Relaxed structures: ZrS3 on WSeS

In the stack, the two sheets are strained by up to about 3% to share a cell.

The stack (S64Se16W16Zr16), relaxed in r2SCAN+rVV10:
112
Lattice="8.7414 0 0 -2.7361 16.8911 0 0 0 26.4837" pbc="T T F"
Se 4.983 0.7 7.012
Se 8.091 1.754 7.009
Se 2.455 2.812 7.009
Se 5.565 3.868 7.003
Se -0.072 4.927 7.006
Se 3.035 5.985 7.009
Se 6.14 7.041 7.01
Se 0.505 8.097 7.015
Se 3.615 9.146 7.013
Se 6.723 10.201 7.011
Se 1.088 11.257 7.009
Se 4.198 12.314 7.002
Se -1.44 13.374 7.006
Se 1.664 14.432 7.01
Se 4.772 15.486 7.013
Se -0.863 16.541 7.017
W 0.003 -0.001 8.709
W 3.116 1.056 8.706
W 6.223 2.109 8.699
W 0.584 3.166 8.699
W 3.693 4.223 8.694
W 6.796 5.279 8.695
W 1.162 6.335 8.701
W 4.273 7.388 8.705
W -1.364 8.443 8.708
W 1.747 9.5 8.707
W 4.854 10.555 8.699
W -0.784 11.615 8.698
W 2.328 12.668 8.694
W 5.43 13.722 8.696
W -0.207 14.779 8.704
W 2.902 15.834 8.706
S 4.989 0.705 10.228
S 8.089 1.762 10.226
S 2.457 2.821 10.216
S 5.565 3.869 10.209
S -0.082 4.926 10.211
S 3.029 5.977 10.217
S 6.138 7.031 10.23
S 0.505 8.094 10.231
S 3.621 9.149 10.229
S 6.723 10.208 10.223
S 1.09 11.267 10.213
S 4.198 12.313 10.211
S -1.45 13.372 10.217
S 1.661 14.421 10.218
S 4.769 15.475 10.228
S -0.863 16.541 10.23
S 3.504 0.325 13.546
S 6.438 2.451 13.53
S -0.555 6.222 13.541
S 6.511 8.777 13.546
S 5.307 10.453 13.546
S -0.477 12.559 13.545
S -2.166 15.105 13.537
S 2.297 1.999 13.576
S 5.234 4.127 13.59
S 0.654 4.549 13.56
S 3.594 6.67 13.567
S 2.373 8.334 13.55
S 0.706 10.869 13.586
S 3.635 13.001 13.558
S 2.454 14.692 13.576
S 5.383 16.788 13.554
Zr 1.445 0.103 15.131
Zr 4.38 2.217 15.132
Zr 7.318 4.33 15.129
Zr 1.512 6.444 15.13
Zr 4.445 8.56 15.13
Zr -1.365 10.669 15.131
Zr 1.577 12.778 15.135
Zr 4.518 14.889 15.133
S 5.815 0.109 16.037
S 0.009 2.218 16.039
S 2.945 4.332 16.041
S 5.884 6.444 16.037
S 0.074 8.554 16.037
S 3.012 10.665 16.04
S 5.948 12.778 16.039
S 0.143 14.888 16.038
S 2.913 1.163 17.01
S 5.851 3.274 17.009
S 0.044 5.387 17.009
S 2.979 7.499 17.012
S 5.916 9.609 17.009
S 0.109 11.721 17.01
S 3.049 13.832 17.012
S 5.982 15.944 17.013
Zr 7.285 1.165 17.918
Zr 1.479 3.275 17.917
Zr 4.415 5.387 17.916
Zr 7.351 7.498 17.917
Zr 1.546 9.61 17.918
Zr 4.482 11.72 17.917
Zr -1.324 13.832 17.917
Zr 1.612 15.944 17.917
S 5.216 0.945 19.496
S 0.617 1.378 19.492
S 8.156 3.056 19.499
S 3.55 3.489 19.491
S 2.348 5.166 19.499
S 6.482 5.604 19.492
S 5.28 7.281 19.497
S 0.68 7.714 19.492
S -0.522 9.391 19.496
S 3.619 9.824 19.491
S 2.417 11.501 19.499
S 6.552 11.935 19.491
S 5.35 13.612 19.499
S 0.743 14.05 19.492
S -0.458 15.727 19.497
S 3.682 16.159 19.492
